Relaxed structures from a DFT study of an adlayer of atomic F on Rh(111)

They can include metastable forms and reference structures, such as a clean host or a free molecule. Learned potentials proposed many of the starting structures, and made any amorphous part.

A slab (FRh64), relaxed in rev-vdW-DF2 with the first 32 atoms held:
65
Lattice="10.7803 0 0 -5.3901 9.336 0 0 0 22.5" pbc="T T F"
Rh 0 1.556 6
Rh 2.695 1.556 6
Rh 5.39 1.556 6
Rh 8.085 1.556 6
Rh -1.347 3.89 6
Rh 1.347 3.89 6
Rh 4.043 3.89 6
Rh 6.738 3.89 6
Rh -2.695 6.224 6
Rh 0 6.224 6
Rh 2.695 6.224 6
Rh 5.39 6.224 6
Rh -4.043 8.558 6
Rh -1.348 8.558 6
Rh 1.348 8.558 6
Rh 4.043 8.558 6
Rh 1.347 0.778 8.2
Rh 4.043 0.778 8.2
Rh 6.738 0.778 8.2
Rh 9.433 0.778 8.2
Rh 0 3.112 8.2
Rh 2.695 3.112 8.2
Rh 5.39 3.112 8.2
Rh 8.085 3.112 8.2
Rh -1.347 5.446 8.2
Rh 1.347 5.446 8.2
Rh 4.043 5.446 8.2
Rh 6.738 5.446 8.2
Rh -2.695 7.78 8.2
Rh 0 7.78 8.2
Rh 2.695 7.78 8.2
Rh 5.39 7.78 8.2
Rh 2.691 0.026 10.398
Rh 5.386 0.004 10.364
Rh 8.081 0.002 10.365
Rh 10.775 0.004 10.364
Rh 1.343 2.337 10.359
Rh 4.037 2.337 10.358
Rh 6.732 2.336 10.364
Rh 9.427 2.335 10.362
Rh 0.018 4.658 10.395
Rh 2.691 4.67 10.359
Rh 5.366 4.659 10.398
Rh 8.081 4.671 10.36
Rh -1.352 7.004 10.36
Rh 1.344 7.007 10.362
Rh 4.037 7.005 10.364
Rh 6.733 7.005 10.358
Rh -0.032 1.546 12.525
Rh 2.688 1.526 12.546
Rh 5.409 1.545 12.524
Rh 8.078 1.562 12.532
Rh -1.368 3.895 12.53
Rh 1.308 3.913 12.546
Rh 4.066 3.911 12.545
Rh 6.743 3.895 12.53
Rh -2.7 6.227 12.528
Rh -0.014 6.239 12.53
Rh 5.391 6.236 12.528
Rh 2.687 6.256 12.525
Rh -4.052 8.552 12.528
Rh -1.349 8.551 12.53
Rh 1.339 8.561 12.532
Rh 4.038 8.561 12.531
F 2.677 3.117 14.129

A slab (FRh64), relaxed in rev-vdW-DF2 with the first 32 atoms held:
65
Lattice="10.7803 0 0 -5.3901 9.336 0 0 0 22.5" pbc="T T F"
Rh 0 1.556 6
Rh 2.695 1.556 6
Rh 5.39 1.556 6
Rh 8.085 1.556 6
Rh -1.347 3.89 6
Rh 1.347 3.89 6
Rh 4.043 3.89 6
Rh 6.738 3.89 6
Rh -2.695 6.224 6
Rh 0 6.224 6
Rh 2.695 6.224 6
Rh 5.39 6.224 6
Rh -4.043 8.558 6
Rh -1.348 8.558 6
Rh 1.348 8.558 6
Rh 4.043 8.558 6
Rh 1.347 0.778 8.2
Rh 4.043 0.778 8.2
Rh 6.738 0.778 8.2
Rh 9.433 0.778 8.2
Rh 0 3.112 8.2
Rh 2.695 3.112 8.2
Rh 5.39 3.112 8.2
Rh 8.085 3.112 8.2
Rh -1.347 5.446 8.2
Rh 1.347 5.446 8.2
Rh 4.043 5.446 8.2
Rh 6.738 5.446 8.2
Rh -2.695 7.78 8.2
Rh 0 7.78 8.2
Rh 2.695 7.78 8.2
Rh 5.39 7.78 8.2
Rh 2.689 0.001 10.363
Rh 5.385 0.003 10.36
Rh 8.079 0.004 10.359
Rh 10.774 0.002 10.365
Rh 1.344 2.337 10.36
Rh 4.061 2.324 10.397
Rh 6.733 2.337 10.36
Rh 9.408 2.325 10.399
Rh -0.005 4.671 10.359
Rh 2.69 4.67 10.36
Rh 5.386 4.673 10.363
Rh 8.079 4.671 10.364
Rh -1.353 7.006 10.364
Rh 1.343 7.028 10.398
Rh 4.038 7.006 10.365
Rh 6.733 7.005 10.366
Rh 0.005 1.561 12.53
Rh 2.675 1.561 12.531
Rh 5.351 1.579 12.548
Rh 8.108 1.578 12.546
Rh -1.346 3.903 12.529
Rh 1.342 3.893 12.528
Rh 4.028 3.906 12.531
Rh 6.73 3.923 12.525
Rh -2.7 6.227 12.531
Rh -0.01 6.218 12.529
Rh 2.693 6.217 12.53
Rh 5.381 6.228 12.532
Rh -1.38 8.549 12.526
Rh 1.34 8.526 12.546
Rh 4.06 8.548 12.526
Rh -4.05 8.563 12.532
F 6.714 0.8 14.13

A slab (F4Rh64), relaxed in rev-vdW-DF2 with the first 32 atoms held:
68
Lattice="10.7803 0 0 -5.3901 9.336 0 0 0 22.5" pbc="T T F"
Rh 0 1.556 6
Rh 2.695 1.556 6
Rh 5.39 1.556 6
Rh 8.085 1.556 6
Rh -1.347 3.89 6
Rh 1.347 3.89 6
Rh 4.043 3.89 6
Rh 6.738 3.89 6
Rh -2.695 6.224 6
Rh 0 6.224 6
Rh 2.695 6.224 6
Rh 5.39 6.224 6
Rh -4.043 8.558 6
Rh -1.348 8.558 6
Rh 1.348 8.558 6
Rh 4.043 8.558 6
Rh 1.347 0.778 8.2
Rh 4.043 0.778 8.2
Rh 6.738 0.778 8.2
Rh 9.433 0.778 8.2
Rh 0 3.112 8.2
Rh 2.695 3.112 8.2
Rh 5.39 3.112 8.2
Rh 8.085 3.112 8.2
Rh -1.347 5.446 8.2
Rh 1.347 5.446 8.2
Rh 4.043 5.446 8.2
Rh 6.738 5.446 8.2
Rh -2.695 7.78 8.2
Rh 0 7.78 8.2
Rh 2.695 7.78 8.2
Rh 5.39 7.78 8.2
Rh 4.039 2.336 10.348
Rh 9.429 2.336 10.348
Rh 1.343 7.004 10.348
Rh 6.734 7.004 10.348
Rh -0.002 0.004 10.353
Rh 5.388 0.004 10.353
Rh 1.343 2.334 10.353
Rh 6.734 2.334 10.353
Rh -2.697 4.672 10.353
Rh 2.693 4.672 10.353
Rh -1.352 7.002 10.353
Rh 4.038 7.002 10.353
Rh 2.697 -0.001 10.456
Rh 8.087 -0.001 10.456
Rh 0.002 4.667 10.456
Rh 5.392 4.667 10.456
Rh 2.693 1.541 12.546
Rh 8.083 1.541 12.546
Rh -0.003 1.558 12.508
Rh 5.388 1.558 12.508
Rh -1.335 3.9 12.546
Rh 1.33 3.9 12.547
Rh 4.055 3.9 12.546
Rh 6.72 3.9 12.547
Rh -2.698 6.226 12.508
Rh -0.003 6.209 12.546
Rh 2.692 6.226 12.508
Rh 5.388 6.209 12.546
Rh -4.031 8.568 12.546
Rh -1.365 8.568 12.547
Rh 1.36 8.568 12.546
Rh 4.025 8.568 12.547
F 2.682 3.12 14.131
F 8.071 3.119 14.131
F -0.015 7.786 14.131
F 5.375 7.787 14.131

A slab (F4Rh64), relaxed in rev-vdW-DF2 with the first 32 atoms held:
68
Lattice="10.7803 0 0 -5.3901 9.336 0 0 0 22.5" pbc="T T F"
Rh 0 1.556 6
Rh 2.695 1.556 6
Rh 5.39 1.556 6
Rh 8.085 1.556 6
Rh -1.347 3.89 6
Rh 1.347 3.89 6
Rh 4.043 3.89 6
Rh 6.738 3.89 6
Rh -2.695 6.224 6
Rh 0 6.224 6
Rh 2.695 6.224 6
Rh 5.39 6.224 6
Rh -4.043 8.558 6
Rh -1.348 8.558 6
Rh 1.348 8.558 6
Rh 4.043 8.558 6
Rh 1.347 0.778 8.2
Rh 4.043 0.778 8.2
Rh 6.738 0.778 8.2
Rh 9.433 0.778 8.2
Rh 0 3.112 8.2
Rh 2.695 3.112 8.2
Rh 5.39 3.112 8.2
Rh 8.085 3.112 8.2
Rh -1.347 5.446 8.2
Rh 1.347 5.446 8.2
Rh 4.043 5.446 8.2
Rh 6.738 5.446 8.2
Rh -2.695 7.78 8.2
Rh 0 7.78 8.2
Rh 2.695 7.78 8.2
Rh 5.39 7.78 8.2
Rh 8.082 0.002 10.35
Rh 6.736 2.336 10.347
Rh -0.011 4.674 10.347
Rh 4.04 7.006 10.349
Rh 2.69 0.003 10.35
Rh 5.385 0.026 10.395
Rh -1.325 2.345 10.421
Rh 1.343 2.337 10.353
Rh 4.02 2.343 10.427
Rh 2.695 4.666 10.354
Rh 5.386 4.668 10.351
Rh 8.058 4.657 10.391
Rh -1.356 7.009 10.352
Rh 1.342 6.978 10.419
Rh 5.387 9.334 10.351
Rh 6.735 7.001 10.459
Rh 8.101 1.525 12.516
Rh -0.025 1.567 12.542
Rh 2.698 1.562 12.539
Rh -1.345 3.868 12.542
Rh 1.333 3.896 12.508
Rh 3.999 3.889 12.516
Rh 6.745 3.859 12.54
Rh -2.715 6.236 12.55
Rh 0.013 6.243 12.54
Rh 2.665 6.25 12.543
Rh 5.391 6.246 12.548
Rh -4.044 8.542 12.547
Rh -1.332 8.574 12.515
Rh 1.348 8.562 12.528
Rh 4.018 8.569 12.511
Rh 5.417 1.538 12.564
F 1.335 0.758 14.129
F -1.383 5.47 14.127
F 4.042 5.521 14.123
F 5.896 2.829 14.213

A slab (F4Rh64), relaxed in rev-vdW-DF2 with the first 32 atoms held:
68
Lattice="10.7803 0 0 -5.3901 9.336 0 0 0 22.5" pbc="T T F"
Rh 0 1.556 6
Rh 2.695 1.556 6
Rh 5.39 1.556 6
Rh 8.085 1.556 6
Rh -1.347 3.89 6
Rh 1.347 3.89 6
Rh 4.043 3.89 6
Rh 6.738 3.89 6
Rh -2.695 6.224 6
Rh 0 6.224 6
Rh 2.695 6.224 6
Rh 5.39 6.224 6
Rh -4.043 8.558 6
Rh -1.348 8.558 6
Rh 1.348 8.558 6
Rh 4.043 8.558 6
Rh 1.347 0.778 8.2
Rh 4.043 0.778 8.2
Rh 6.738 0.778 8.2
Rh 9.433 0.778 8.2
Rh 0 3.112 8.2
Rh 2.695 3.112 8.2
Rh 5.39 3.112 8.2
Rh 8.085 3.112 8.2
Rh -1.347 5.446 8.2
Rh 1.347 5.446 8.2
Rh 4.043 5.446 8.2
Rh 6.738 5.446 8.2
Rh -2.695 7.78 8.2
Rh 0 7.78 8.2
Rh 2.695 7.78 8.2
Rh 5.39 7.78 8.2
Rh 0 0.004 10.348
Rh 5.388 0.003 10.347
Rh -1.349 2.337 10.347
Rh 4.042 2.338 10.348
Rh -2.695 4.672 10.347
Rh 2.693 4.671 10.347
Rh -4.044 7.005 10.347
Rh 1.347 7.006 10.347
Rh 2.718 0.014 10.423
Rh 1.327 2.322 10.382
Rh 6.761 2.347 10.422
Rh 0.023 4.681 10.422
Rh 5.369 4.657 10.382
Rh -1.369 6.991 10.383
Rh 4.066 7.015 10.422
Rh 2.674 9.325 10.383
Rh 2.699 1.535 12.545
Rh 0.003 1.562 12.525
Rh 5.393 1.561 12.517
Rh 8.063 1.575 12.543
Rh -1.345 3.895 12.517
Rh 1.326 3.909 12.543
Rh 4.046 3.896 12.525
Rh 6.742 3.869 12.545
Rh -2.692 6.23 12.526
Rh 0.004 6.202 12.544
Rh 2.698 6.229 12.517
Rh 5.368 6.244 12.543
Rh 4.046 8.537 12.545
Rh -4.04 8.563 12.517
Rh -1.369 8.578 12.543
Rh 1.35 8.564 12.525
F 9.393 0.764 14.13
F 2.653 3.094 14.13
F 6.701 5.434 14.129
F -0.037 7.771 14.129

A slab (F4Rh64), relaxed in rev-vdW-DF2 with the first 32 atoms held:
68
Lattice="10.7803 0 0 -5.3901 9.336 0 0 0 22.5" pbc="T T F"
Rh 0 1.556 6
Rh 2.695 1.556 6
Rh 5.39 1.556 6
Rh 8.085 1.556 6
Rh -1.347 3.89 6
Rh 1.347 3.89 6
Rh 4.043 3.89 6
Rh 6.738 3.89 6
Rh -2.695 6.224 6
Rh 0 6.224 6
Rh 2.695 6.224 6
Rh 5.39 6.224 6
Rh -4.043 8.558 6
Rh -1.348 8.558 6
Rh 1.348 8.558 6
Rh 4.043 8.558 6
Rh 1.347 0.778 8.2
Rh 4.043 0.778 8.2
Rh 6.738 0.778 8.2
Rh 9.433 0.778 8.2
Rh 0 3.112 8.2
Rh 2.695 3.112 8.2
Rh 5.39 3.112 8.2
Rh 8.085 3.112 8.2
Rh -1.347 5.446 8.2
Rh 1.347 5.446 8.2
Rh 4.043 5.446 8.2
Rh 6.738 5.446 8.2
Rh -2.695 7.78 8.2
Rh 0 7.78 8.2
Rh 2.695 7.78 8.2
Rh 5.39 7.78 8.2
Rh 5.388 0.003 10.35
Rh 4.039 2.334 10.349
Rh -2.697 4.67 10.348
Rh 4.046 7.004 10.349
Rh 0.004 0.005 10.354
Rh 1.345 2.334 10.352
Rh 6.735 2.334 10.354
Rh -1.348 2.361 10.386
Rh 0.021 4.676 10.422
Rh 2.692 4.671 10.354
Rh 5.367 4.678 10.421
Rh -4.023 6.991 10.383
Rh -1.353 7.001 10.355
Rh 1.34 7.003 10.353
Rh 2.703 9.311 10.419
Rh 2.699 0.002 10.457
Rh -0.023 1.572 12.515
Rh 5.409 1.566 12.512
Rh 8.08 1.56 12.525
Rh 1.337 3.895 12.539
Rh 4.061 3.898 12.54
Rh 6.716 3.861 12.516
Rh -2.71 6.196 12.543
Rh 0.034 6.223 12.518
Rh 2.698 6.228 12.507
Rh 5.378 6.202 12.538
Rh -4.031 8.572 12.547
Rh -1.36 8.58 12.549
Rh 1.368 8.581 12.542
Rh 4.021 8.576 12.541
Rh 2.691 1.541 12.55
Rh -1.381 3.869 12.568
F 2.669 3.088 14.131
F -0.027 7.842 14.123
F 5.392 7.806 14.126
F -1.892 5.142 14.215

A slab (F6Rh64), relaxed in rev-vdW-DF2 with the first 32 atoms held:
70
Lattice="10.7803 0 0 -5.3901 9.336 0 0 0 22.5" pbc="T T F"
Rh 0 1.556 6
Rh 2.695 1.556 6
Rh 5.39 1.556 6
Rh 8.085 1.556 6
Rh -1.347 3.89 6
Rh 1.347 3.89 6
Rh 4.043 3.89 6
Rh 6.738 3.89 6
Rh -2.695 6.224 6
Rh 0 6.224 6
Rh 2.695 6.224 6
Rh 5.39 6.224 6
Rh -4.043 8.558 6
Rh -1.348 8.558 6
Rh 1.348 8.558 6
Rh 4.043 8.558 6
Rh 1.347 0.778 8.2
Rh 4.043 0.778 8.2
Rh 6.738 0.778 8.2
Rh 9.433 0.778 8.2
Rh 0 3.112 8.2
Rh 2.695 3.112 8.2
Rh 5.39 3.112 8.2
Rh 8.085 3.112 8.2
Rh -1.347 5.446 8.2
Rh 1.347 5.446 8.2
Rh 4.043 5.446 8.2
Rh 6.738 5.446 8.2
Rh -2.695 7.78 8.2
Rh 0 7.78 8.2
Rh 2.695 7.78 8.2
Rh 5.39 7.78 8.2
Rh 4.038 2.331 10.347
Rh 9.428 2.331 10.347
Rh 2.688 4.659 10.338
Rh 8.078 4.659 10.338
Rh 1.336 7.002 10.346
Rh 6.726 7.002 10.346
Rh 5.38 0.007 10.351
Rh 10.77 0.007 10.351
Rh 0 4.675 10.377
Rh 5.39 4.675 10.377
Rh -1.37 6.99 10.393
Rh 4.02 6.99 10.393
Rh -2.712 9.314 10.425
Rh 2.678 9.314 10.425
Rh 1.345 2.326 10.454
Rh 6.735 2.326 10.454
Rh -1.339 3.89 12.494
Rh 4.051 3.89 12.494
Rh -2.695 6.19 12.533
Rh -0.028 6.205 12.509
Rh 2.695 6.19 12.533
Rh 5.362 6.205 12.509
Rh -1.38 8.531 12.519
Rh 4.011 8.531 12.519
Rh -4.045 8.56 12.542
Rh 1.345 8.56 12.542
Rh -0.005 1.591 12.56
Rh 2.693 1.567 12.565
Rh 5.385 1.59 12.561
Rh 8.083 1.567 12.565
Rh 1.365 3.886 12.555
Rh 6.755 3.886 12.555
F 0.037 7.863 14.114
F 5.426 7.864 14.114
F 4.039 1.35 14.205
F 9.428 1.352 14.205
F 1.822 5.177 14.202
F 7.211 5.179 14.202

A slab (F6Rh64), relaxed in rev-vdW-DF2 with the first 32 atoms held:
70
Lattice="10.7803 0 0 -5.3901 9.336 0 0 0 22.5" pbc="T T F"
Rh 0 1.556 6
Rh 2.695 1.556 6
Rh 5.39 1.556 6
Rh 8.085 1.556 6
Rh -1.347 3.89 6
Rh 1.347 3.89 6
Rh 4.043 3.89 6
Rh 6.738 3.89 6
Rh -2.695 6.224 6
Rh 0 6.224 6
Rh 2.695 6.224 6
Rh 5.39 6.224 6
Rh -4.043 8.558 6
Rh -1.348 8.558 6
Rh 1.348 8.558 6
Rh 4.043 8.558 6
Rh 1.347 0.778 8.2
Rh 4.043 0.778 8.2
Rh 6.738 0.778 8.2
Rh 9.433 0.778 8.2
Rh 0 3.112 8.2
Rh 2.695 3.112 8.2
Rh 5.39 3.112 8.2
Rh 8.085 3.112 8.2
Rh -1.347 5.446 8.2
Rh 1.347 5.446 8.2
Rh 4.043 5.446 8.2
Rh 6.738 5.446 8.2
Rh -2.695 7.78 8.2
Rh 0 7.78 8.2
Rh 2.695 7.78 8.2
Rh 5.39 7.78 8.2
Rh 5.39 -0.001 10.338
Rh 1.346 2.335 10.347
Rh 4.052 2.334 10.348
Rh 9.416 2.336 10.348
Rh 1.346 7.007 10.341
Rh 2.693 9.335 10.342
Rh -0.007 0.019 10.39
Rh 2.697 0.017 10.395
Rh -2.683 4.661 10.386
Rh -0.002 4.67 10.362
Rh 2.688 4.671 10.361
Rh 5.371 4.658 10.397
Rh -4.044 7.008 10.357
Rh 4.051 7.001 10.446
Rh 6.736 2.337 10.452
Rh -1.353 7.005 10.454
Rh 5.409 1.524 12.55
Rh 0.006 1.552 12.516
Rh 2.682 1.555 12.514
Rh -1.367 3.884 12.538
Rh 1.343 3.899 12.473
Rh 4.052 3.882 12.54
Rh 6.733 3.864 12.55
Rh -2.678 6.247 12.549
Rh 5.366 6.245 12.547
Rh -4.045 8.571 12.524
Rh 1.346 8.55 12.478
Rh 8.062 1.528 12.557
Rh 0 6.247 12.56
Rh 2.689 6.248 12.554
Rh -1.342 8.559 12.567
Rh 4.037 8.554 12.567
F -0.285 2.99 14.136
F 2.953 2.994 14.138
F 6.731 5.457 14.118
F 4.647 0.415 14.216
F 8.811 0.395 14.214
F 1.347 5.99 14.192

A slab (F6Rh64), relaxed in rev-vdW-DF2 with the first 32 atoms held:
70
Lattice="10.7803 0 0 -5.3901 9.336 0 0 0 22.5" pbc="T T F"
Rh 0 1.556 6
Rh 2.695 1.556 6
Rh 5.39 1.556 6
Rh 8.085 1.556 6
Rh -1.347 3.89 6
Rh 1.347 3.89 6
Rh 4.043 3.89 6
Rh 6.738 3.89 6
Rh -2.695 6.224 6
Rh 0 6.224 6
Rh 2.695 6.224 6
Rh 5.39 6.224 6
Rh -4.043 8.558 6
Rh -1.348 8.558 6
Rh 1.348 8.558 6
Rh 4.043 8.558 6
Rh 1.347 0.778 8.2
Rh 4.043 0.778 8.2
Rh 6.738 0.778 8.2
Rh 9.433 0.778 8.2
Rh 0 3.112 8.2
Rh 2.695 3.112 8.2
Rh 5.39 3.112 8.2
Rh 8.085 3.112 8.2
Rh -1.347 5.446 8.2
Rh 1.347 5.446 8.2
Rh 4.043 5.446 8.2
Rh 6.738 5.446 8.2
Rh -2.695 7.78 8.2
Rh 0 7.78 8.2
Rh 2.695 7.78 8.2
Rh 5.39 7.78 8.2
Rh 4.031 2.337 10.338
Rh 6.738 2.334 10.345
Rh 9.426 2.323 10.346
Rh 8.068 4.675 10.345
Rh 6.727 7.006 10.344
Rh -0.006 9.332 10.339
Rh 5.387 9.33 10.345
Rh 2.714 0.009 10.421
Rh 1.324 2.334 10.421
Rh -0.026 4.652 10.392
Rh 2.688 4.668 10.352
Rh 5.375 4.651 10.426
Rh -1.359 6.982 10.414
Rh 1.343 7.003 10.353
Rh 2.674 9.33 10.422
Rh 4.033 6.995 10.461
Rh 0.01 1.523 12.548
Rh 8.054 1.549 12.505
Rh 5.389 1.558 12.486
Rh -1.358 3.888 12.528
Rh 1.307 3.874 12.517
Rh 4.05 3.861 12.546
Rh 6.715 3.869 12.511
Rh -0.034 6.201 12.512
Rh -4.021 8.569 12.501
Rh 2.711 1.552 12.557
Rh 2.711 6.234 12.554
Rh 5.387 6.237 12.572
Rh -2.718 6.251 12.551
Rh -1.342 8.575 12.555
Rh 1.326 8.579 12.552
Rh 4.053 8.553 12.564
F 8.116 3.152 14.111
F 1.394 5.482 14.108
F 9.964 0.467 14.211
F 3.165 2.841 14.205
F 6.734 6.084 14.213
F -0.002 8.36 14.208

A slab (F6Rh64), relaxed in rev-vdW-DF2 with the first 32 atoms held:
70
Lattice="10.7803 0 0 -5.3901 9.336 0 0 0 22.5" pbc="T T F"
Rh 0 1.556 6
Rh 2.695 1.556 6
Rh 5.39 1.556 6
Rh 8.085 1.556 6
Rh -1.347 3.89 6
Rh 1.347 3.89 6
Rh 4.043 3.89 6
Rh 6.738 3.89 6
Rh -2.695 6.224 6
Rh 0 6.224 6
Rh 2.695 6.224 6
Rh 5.39 6.224 6
Rh -4.043 8.558 6
Rh -1.348 8.558 6
Rh 1.348 8.558 6
Rh 4.043 8.558 6
Rh 1.347 0.778 8.2
Rh 4.043 0.778 8.2
Rh 6.738 0.778 8.2
Rh 9.433 0.778 8.2
Rh 0 3.112 8.2
Rh 2.695 3.112 8.2
Rh 5.39 3.112 8.2
Rh 8.085 3.112 8.2
Rh -1.347 5.446 8.2
Rh 1.347 5.446 8.2
Rh 4.043 5.446 8.2
Rh 6.738 5.446 8.2
Rh -2.695 7.78 8.2
Rh 0 7.78 8.2
Rh 2.695 7.78 8.2
Rh 5.39 7.78 8.2
Rh 2.696 4.662 10.344
Rh 1.333 7.007 10.343
Rh 4.045 7.01 10.345
Rh 0.005 0.004 10.352
Rh 5.385 0.027 10.385
Rh 1.323 2.318 10.383
Rh 4.04 2.33 10.35
Rh 6.758 2.319 10.373
Rh -1.348 2.361 10.371
Rh 0.018 4.679 10.408
Rh 5.369 4.674 10.412
Rh 8.061 4.66 10.376
Rh -4.022 6.992 10.381
Rh -1.356 7.006 10.353
Rh 2.699 9.313 10.412
Rh 2.696 0.002 10.457
Rh -0.015 1.583 12.544
Rh 5.419 1.556 12.542
Rh 8.117 1.554 12.535
Rh -1.365 3.916 12.54
Rh 1.34 3.903 12.53
Rh 4.021 3.925 12.506
Rh 6.714 3.868 12.537
Rh -2.711 6.201 12.543
Rh 0.035 6.223 12.508
Rh 2.69 6.226 12.499
Rh 5.375 6.214 12.532
Rh 4.021 8.526 12.509
Rh -4.019 8.555 12.549
Rh 1.362 8.558 12.537
Rh 2.678 1.539 12.553
Rh -1.36 8.583 12.554
F 2.629 3.065 14.12
F 5.445 7.768 14.118
F -0.02 7.864 14.119
F 9.448 1.354 14.205
F 5.875 2.811 14.207
F -1.857 5.172 14.205

A slab (F8Rh64), relaxed in rev-vdW-DF2 with the first 32 atoms held:
72
Lattice="10.7803 0 0 -5.3901 9.336 0 0 0 22.5" pbc="T T F"
Rh 0 1.556 6
Rh 2.695 1.556 6
Rh 5.39 1.556 6
Rh 8.085 1.556 6
Rh -1.347 3.89 6
Rh 1.347 3.89 6
Rh 4.043 3.89 6
Rh 6.738 3.89 6
Rh -2.695 6.224 6
Rh 0 6.224 6
Rh 2.695 6.224 6
Rh 5.39 6.224 6
Rh -4.043 8.558 6
Rh -1.348 8.558 6
Rh 1.348 8.558 6
Rh 4.043 8.558 6
Rh 1.347 0.778 8.2
Rh 4.043 0.778 8.2
Rh 6.738 0.778 8.2
Rh 9.433 0.778 8.2
Rh 0 3.112 8.2
Rh 2.695 3.112 8.2
Rh 5.39 3.112 8.2
Rh 8.085 3.112 8.2
Rh -1.347 5.446 8.2
Rh 1.347 5.446 8.2
Rh 4.043 5.446 8.2
Rh 6.738 5.446 8.2
Rh -2.695 7.78 8.2
Rh 0 7.78 8.2
Rh 2.695 7.78 8.2
Rh 5.39 7.78 8.2
Rh -0.002 0.007 10.364
Rh 5.388 0.007 10.364
Rh -1.346 2.332 10.36
Rh 1.339 2.33 10.364
Rh 4.044 2.332 10.36
Rh 6.729 2.33 10.365
Rh -2.697 4.675 10.365
Rh 0 4.667 10.442
Rh 2.693 4.676 10.364
Rh 5.39 4.667 10.442
Rh -4.041 7 10.36
Rh -1.356 6.998 10.364
Rh 1.349 7 10.36
Rh 4.034 6.998 10.364
Rh -2.696 9.335 10.442
Rh 2.695 9.335 10.442
Rh 2.694 1.537 12.537
Rh 8.084 1.538 12.537
Rh 0.001 1.554 12.536
Rh 5.392 1.553 12.536
Rh -1.334 3.897 12.537
Rh 1.33 3.898 12.533
Rh 4.056 3.897 12.537
Rh 6.719 3.898 12.533
Rh -2.693 6.22 12.536
Rh -0.001 6.205 12.537
Rh 2.697 6.221 12.536
Rh 5.389 6.205 12.537
Rh -4.029 8.565 12.537
Rh -1.366 8.566 12.533
Rh 1.361 8.565 12.537
Rh 4.024 8.566 12.532
F 2.682 3.117 14.072
F 8.07 3.116 14.071
F -0.013 7.784 14.072
F 5.378 7.784 14.073
F -0.025 1.567 14.456
F 5.366 1.566 14.456
F -2.718 6.236 14.455
F 2.671 6.236 14.455

A slab (F8Rh64), relaxed in rev-vdW-DF2 with the first 32 atoms held:
72
Lattice="10.7803 0 0 -5.3901 9.336 0 0 0 22.5" pbc="T T F"
Rh 0 1.556 6
Rh 2.695 1.556 6
Rh 5.39 1.556 6
Rh 8.085 1.556 6
Rh -1.347 3.89 6
Rh 1.347 3.89 6
Rh 4.043 3.89 6
Rh 6.738 3.89 6
Rh -2.695 6.224 6
Rh 0 6.224 6
Rh 2.695 6.224 6
Rh 5.39 6.224 6
Rh -4.043 8.558 6
Rh -1.348 8.558 6
Rh 1.348 8.558 6
Rh 4.043 8.558 6
Rh 1.347 0.778 8.2
Rh 4.043 0.778 8.2
Rh 6.738 0.778 8.2
Rh 9.433 0.778 8.2
Rh 0 3.112 8.2
Rh 2.695 3.112 8.2
Rh 5.39 3.112 8.2
Rh 8.085 3.112 8.2
Rh -1.347 5.446 8.2
Rh 1.347 5.446 8.2
Rh 4.043 5.446 8.2
Rh 6.738 5.446 8.2
Rh -2.695 7.78 8.2
Rh 0 7.78 8.2
Rh 2.695 7.78 8.2
Rh 5.39 7.78 8.2
Rh 0.004 0.004 10.343
Rh 6.733 2.339 10.346
Rh 8.072 4.676 10.342
Rh 5.387 0.017 10.374
Rh 4.033 2.314 10.403
Rh 9.427 2.332 10.366
Rh 1.329 2.351 10.43
Rh -0.013 4.682 10.42
Rh 2.714 4.657 10.381
Rh 5.397 4.669 10.391
Rh -4.056 7.032 10.368
Rh -1.36 6.986 10.368
Rh 1.352 7.011 10.398
Rh -2.68 9.328 10.365
Rh 2.69 9.331 10.351
Rh 4.042 7.001 10.457
Rh 2.683 1.526 12.547
Rh 8.079 1.55 12.468
Rh -0.013 1.572 12.527
Rh -1.356 3.899 12.547
Rh 4.043 3.873 12.537
Rh 6.758 3.899 12.497
Rh -2.735 6.244 12.523
Rh -0.06 6.232 12.535
Rh -1.338 8.521 12.517
Rh 1.381 8.545 12.512
Rh -4.018 8.582 12.517
Rh 5.341 1.556 12.571
Rh 1.341 3.902 12.56
Rh 2.73 6.2 12.566
Rh 5.399 6.264 12.572
Rh 4.058 8.551 12.555
F 6.704 0.613 14.107
F 1.972 0.45 14.205
F 9.803 0.553 14.156
F 4.789 2.992 14.227
F 8.155 3.518 14.155
F 1.834 5.157 14.203
F 6.716 6.131 14.201
F -0.579 7.461 14.196

A slab (F8Rh64), relaxed in rev-vdW-DF2 with the first 32 atoms held:
72
Lattice="10.7803 0 0 -5.3901 9.336 0 0 0 22.5" pbc="T T F"
Rh 0 1.556 6
Rh 2.695 1.556 6
Rh 5.39 1.556 6
Rh 8.085 1.556 6
Rh -1.347 3.89 6
Rh 1.347 3.89 6
Rh 4.043 3.89 6
Rh 6.738 3.89 6
Rh -2.695 6.224 6
Rh 0 6.224 6
Rh 2.695 6.224 6
Rh 5.39 6.224 6
Rh -4.043 8.558 6
Rh -1.348 8.558 6
Rh 1.348 8.558 6
Rh 4.043 8.558 6
Rh 1.347 0.778 8.2
Rh 4.043 0.778 8.2
Rh 6.738 0.778 8.2
Rh 9.433 0.778 8.2
Rh 0 3.112 8.2
Rh 2.695 3.112 8.2
Rh 5.39 3.112 8.2
Rh 8.085 3.112 8.2
Rh -1.347 5.446 8.2
Rh 1.347 5.446 8.2
Rh 4.043 5.446 8.2
Rh 6.738 5.446 8.2
Rh -2.695 7.78 8.2
Rh 0 7.78 8.2
Rh 2.695 7.78 8.2
Rh 5.39 7.78 8.2
Rh 1.35 2.342 10.342
Rh 5.385 9.33 10.342
Rh 5.394 0.009 10.363
Rh -1.327 2.322 10.378
Rh 4.037 2.329 10.386
Rh 6.732 2.331 10.368
Rh -2.695 4.674 10.368
Rh 0.002 4.668 10.446
Rh 2.695 4.683 10.365
Rh 5.395 4.665 10.442
Rh -4.041 7.008 10.385
Rh -1.353 6.993 10.363
Rh 1.348 7.002 10.357
Rh 4.03 6.995 10.365
Rh -2.687 9.331 10.412
Rh 2.697 9.334 10.446
Rh 2.713 1.547 12.516
Rh 8.1 1.536 12.541
Rh -0.003 1.559 12.525
Rh 5.394 1.561 12.545
Rh -1.322 3.887 12.541
Rh 1.338 3.911 12.547
Rh 4.052 3.907 12.549
Rh 6.72 3.9 12.535
Rh -2.697 6.218 12.544
Rh -0.009 6.208 12.539
Rh 2.684 6.231 12.53
Rh 5.38 6.207 12.548
Rh -4.026 8.546 12.515
Rh -1.351 8.56 12.521
Rh 1.357 8.574 12.539
Rh 4.02 8.557 12.547
F 1.191 0.879 14.12
F 8.091 3.11 14.087
F 2.693 3.392 14.115
F 5.159 7.651 14.112
F -0.026 7.796 14.077
F 2.562 6.307 14.443
F 5.354 1.547 14.464
F -2.709 6.26 14.464
